Relaxed surfaces of Ba3ZnO4 (Cmm2)

Miller indices refer to the conventional cell with roughly a = 8.3 Å, b = 18.9 Å, c = 3.8 Å. A slab's termination, or an adsorbate's site, needn't be the most stable one. Unless it was free, the lattice is the bulk crystal's, which may come from another functional.

A (010) slab (12 Ba, 16 O and 4 Zn atoms), relaxed in r2SCAN with the first 15 atoms held:
32
Lattice="3.8088 0 0 0 8.2771 0 0 0 32.2321" pbc="T T F"
Zn 3.79 0 12.665
O 3.661 1.899 12.665
Zn 0.035 4.139 12.665
O 3.661 6.378 12.665
O 0.127 4.139 14.549
Ba 1.894 2.022 14.661
Ba 1.894 6.255 14.661
O 0.161 0 14.863
Ba 0 0 17.429
O 1.981 2.069 17.399
Ba 0 4.139 17.369
O 1.981 6.208 17.399
O 0.161 4.139 19.935
Ba 1.894 2.116 20.137
Ba 1.894 6.161 20.137
Ba 3.798 0 7.929
Ba 0.023 4.139 8.004
O 2.022 2.132 8.091
O 2.022 6.145 8.091
O 0.088 0 10.404
Ba 1.881 2.02 10.678
Ba 1.881 6.257 10.678
O 0.079 4.139 10.763
O 0.161 0 20.21
Zn 0.091 0 22.099
O 3.572 2.203 22.139
Zn 0.021 4.139 22.131
O 3.572 6.074 22.139
O 0.369 0 23.959
Ba 1.987 2.104 24.13
Ba 1.987 6.174 24.13
O 0.421 4.139 24.153

A (110) slab (24 Ba, 32 O and 8 Zn atoms), relaxed in r2SCAN with the first 28 atoms held:
64
Lattice="7.6177 0 0 0 10.3335 0 0 0 30.9685" pbc="T T F"
O 0.161 9.976 12.573
O 3.97 9.976 12.573
Ba 1.894 4.297 12.746
Ba 5.703 4.297 12.746
O 3.661 2.418 13.433
O 7.47 2.418 13.433
Ba 0 7.625 13.6
Ba 3.809 7.625 13.6
Ba 1.894 0.638 14.345
Ba 5.703 0.638 14.345
O 0.127 5.041 14.73
O 3.936 5.041 14.73
Zn 0.035 3.315 15.484
Zn 3.844 3.315 15.484
O 1.981 8.482 15.484
O 5.79 8.482 15.484
O 0.127 1.589 16.239
O 3.936 1.589 16.239
Ba 1.894 5.992 16.624
Ba 5.703 5.992 16.624
Ba 0 9.338 17.368
Ba 3.809 9.338 17.368
O 3.661 4.212 17.536
O 7.47 4.212 17.536
Ba 1.894 2.333 18.223
Ba 5.703 2.333 18.223
O 0.161 6.987 18.396
O 3.97 6.987 18.396
O 7.504 1.169 7.166
Zn 7.565 9.861 7.774
Ba 1.719 2.309 8.716
Ba 5.653 2.28 8.694
O 0.02 8.412 8.786
O 3.841 8.165 9.419
Ba 7.543 6.04 9.929
O 3.677 1.22 10
O 7.49 1.219 10.05
Ba 3.748 5.894 10.019
O 1.694 4.27 10.123
O 5.759 4.259 10.084
Ba 1.959 9.248 10.468
Ba 5.671 9.245 10.51
Zn 3.763 1.412 11.818
Zn 7.578 1.408 11.847
O 1.908 6.797 11.96
O 5.784 6.784 11.951
O 1.975 10.179 19.018
O 5.717 10.167 19.008
Zn 3.769 5.222 19.122
Zn 7.572 5.218 19.151
Ba 1.862 7.718 20.458
Ba 5.767 7.716 20.5
O 5.502 2.36 20.846
Ba 7.556 0.735 20.949
O 1.95 2.371 20.885
O 3.681 5.411 20.919
Ba 3.734 0.59 21.04
O 7.486 5.41 20.969
O 0.032 8.798 21.55
O 3.829 8.552 22.183
Ba 1.844 4.35 22.275
Ba 5.527 4.32 22.252
Zn 3.757 7.102 23.194
O 3.695 5.461 23.803

A (201) slab (24 Ba, 32 O and 8 Zn atoms), relaxed in r2SCAN with the first 30 atoms held:
64
Lattice="11.0131 0 0 5.2683 9.6713 0 0 0 26.7802" pbc="T T F"
Ba 2.059 0.442 12.058
Zn 9.94 1.806 12.084
Ba 6.802 3.179 12.122
Ba 3.017 4.25 12.098
Ba 10.235 5.219 12.122
Zn 7.049 6.673 12.124
Ba 14.908 8.074 12.058
Ba 11.106 9.055 12.098
O 7.988 0.788 12.217
O 4.401 1.862 12.154
O 11.768 3.034 12.217
O 5.398 5.765 12.191
O 12.541 6.697 12.154
O 8.637 7.689 12.191
O 10.699 0.529 13.275
O 7.954 5.15 13.505
Ba 8.322 0.621 14.861
Ba 4.52 1.601 14.9
Ba 11.755 2.66 14.861
Zn 8.623 4.024 14.887
Ba 5.485 5.397 14.924
Ba 12.713 6.468 14.9
Ba 8.918 7.436 14.924
Zn 5.732 8.891 14.926
O 2.051 0.235 14.994
O 6.67 3.006 15.019
O 3.083 4.079 14.957
O 10.451 5.252 15.019
O 15.094 7.982 14.994
O 11.224 8.915 14.957
O 10.442 0.962 8.397
Ba 8.144 0.83 9.305
Ba 11.657 2.916 9.305
Ba 5.087 5.862 9.277
Ba 8.701 8.008 9.277
Zn 5.505 9.274 9.256
Ba 4.462 1.99 9.41
O 6.69 3.748 9.366
O 9.79 5.589 9.366
Ba 12.399 6.705 9.41
O 2.307 0.874 9.525
Zn 8.432 4.344 9.486
O 2.964 4.494 9.514
O 14.41 8.064 9.525
O 10.917 9.218 9.514
O 6.29 7.951 10.291
O 9.255 2.959 10.7
O 9.387 2.738 16.051
O 6.547 7.518 16.505
O 4.463 1.469 17.485
Zn 10.102 1.534 17.535
O 5.203 5.084 17.52
O 12.856 6.454 17.485
O 9.328 7.534 17.52
Ba 3.084 3.885 17.638
Zn 7.305 6.242 17.641
Ba 11.395 8.821 17.638
Ba 2.41 0.014 17.708
O 8.699 0.358 17.694
O 11.806 2.203 17.694
Ba 6.85 2.911 17.684
Ba 10.448 5.049 17.684
Ba 15.116 7.562 17.708
O 8.131 4.851 18.441

A (111) slab (24 Ba, 32 O and 8 Zn atoms), relaxed in r2SCAN with the first 26 atoms held:
64
Lattice="9.1114 0 0 -3.7596 9.6254 0 0 0 29.995" pbc="T T F"
Ba 7.058 0.252 12.455
O 0.522 5.886 12.712
O 6.979 2.934 13.006
Zn 0.56 7.754 12.969
Ba -2.139 5.646 13.4
O 0.522 9.592 13.389
O 2.671 7.616 13.725
Ba 4.335 2.762 13.782
Ba -2.139 9.573 14.118
O 4.267 5.259 14.388
Zn 4.342 7.452 14.622
O 1.627 2.623 14.707
Ba 1.706 5.328 15.141
O 4.267 9.585 15.178
O 6.122 7.33 15.288
Ba 8.094 2.511 15.495
Ba 1.706 9.255 15.858
O -1.07 5.264 16.116
O 5.386 2.313 16.409
Zn -1.032 7.132 16.372
Ba 5.38 5.024 16.804
O -1.07 8.97 16.793
O 1.079 6.994 17.129
Ba 2.743 2.14 17.186
Ba 5.38 8.951 17.522
O 2.675 4.638 17.792
O 4.565 4.314 8.341
Ba 4.755 6.575 8.397
O 1.818 1.221 8.696
Ba 2.218 3.645 8.651
Ba 8.636 1.075 9.19
O 2.044 6.623 9.299
Zn 2.316 8.4 9.684
O -0.442 3.629 9.836
O 5.77 0.542 10.02
Ba -0.462 6.143 10.125
Ba 5.907 3.364 10.2
O 4.24 8.271 10.303
Ba 3.2 0.621 10.677
O 5.925 5.997 10.72
Zn -3.136 8.122 11.167
O 3.198 3.273 11.294
O 0.492 0.537 11.713
Ba 3.338 5.907 11.769
O -1.349 7.924 11.843
Ba 0.608 3.108 12.192
Zn 2.682 6.617 17.972
O 0.06 1.917 18.207
Ba 0.041 4.576 18.638
O 4.394 6.797 18.578
O 2.654 9.267 18.781
Ba 6.312 2.051 18.899
Ba 0.161 8.639 19.258
O 6.475 4.748 19.393
O 3.675 1.724 19.59
Zn -2.224 6.489 20.003
O -2.599 8.344 20.071
Ba 3.85 4.461 20.245
O -0.302 6.475 20.455
Ba 1.387 1.462 20.565
Ba 3.974 8.259 20.712
O 1.307 3.829 20.859
Zn 1.141 5.671 21.345
O 2.834 6.397 21.582
